Relaxed crystal structures

KTmMo2O8 (Pbcn), relaxed in HSE06:
{"group": "Pbcn", "cell": {"a": 5.027, "b": 18.762, "c": 7.921}, "sites": [["K", "4c", 0, 0.2235, 0.25], ["Tm", "4c", 0, 0.9971, 0.25], ["Mo", "8d", 0.0239, 0.4017, 0.507], ["O", "8d", 0.0972, 0.3165, 0.9888], ["O", "8d", 0.2351, 0.4072, 0.3315], ["O", "8d", 0.2486, 0.035, 0.5028], ["O", "8d", 0.2417, 0.4096, 0.682]]}

KTmO2 (R-3m), relaxed in HSE06:
{"group": "R-3m", "cell": {"a": 3.391, "c": 18.552}, "sites": [["K", "3a", 0, 0, 0], ["Tm", "3b", 0, 0, 0.5], ["O", "6c", 0, 0, 0.2275]]}

KTmO2 (P63/mmc), relaxed in HSE06:
{"group": "P6_3/mmc", "cell": {"a": 3.387, "c": 12.396}, "sites": [["K", "2d", "1/3", "2/3", 0.75], ["Tm", "2a", 0, 0, 0], ["O", "4f", "1/3", "2/3", 0.0912]]}

K3TmO3 (C2/m), relaxed in HSE06:
{"group": "C2/m", "cell": {"a": 7.323, "b": 11.943, "c": 6.906, "beta": 97.41}, "sites": [["K", "4g", 0, 0.2591, 0], ["K", "4h", 0, 0.2105, 0.5], ["K", "4i", 0.6364, 0, 0.3645], ["Tm", "4i", 0.1812, 0, 0.148], ["O", "4i", 0.1061, 0, 0.8376], ["O", "8j", 0.3139, 0.1408, 0.2679]]}

Tm2O3 (Ia-3), relaxed in HSE06:
{"group": "Ia-3", "cell": {"a": 10.389}, "sites": [["Tm", "8b", 0.25, 0.25, 0.25], ["Tm", "24d", 0.9667, 0, 0.25], ["O", "48e", 0.391, 0.152, 0.38]]}

Tm2O3 (R-3c), relaxed in HSE06:
{"group": "R-3c", "cell": {"a": 5.653, "c": 14.85}, "sites": [["Tm", "12c", 0, 0, 0.3573], ["O", "18e", 0.2936, 0, 0.25]]}
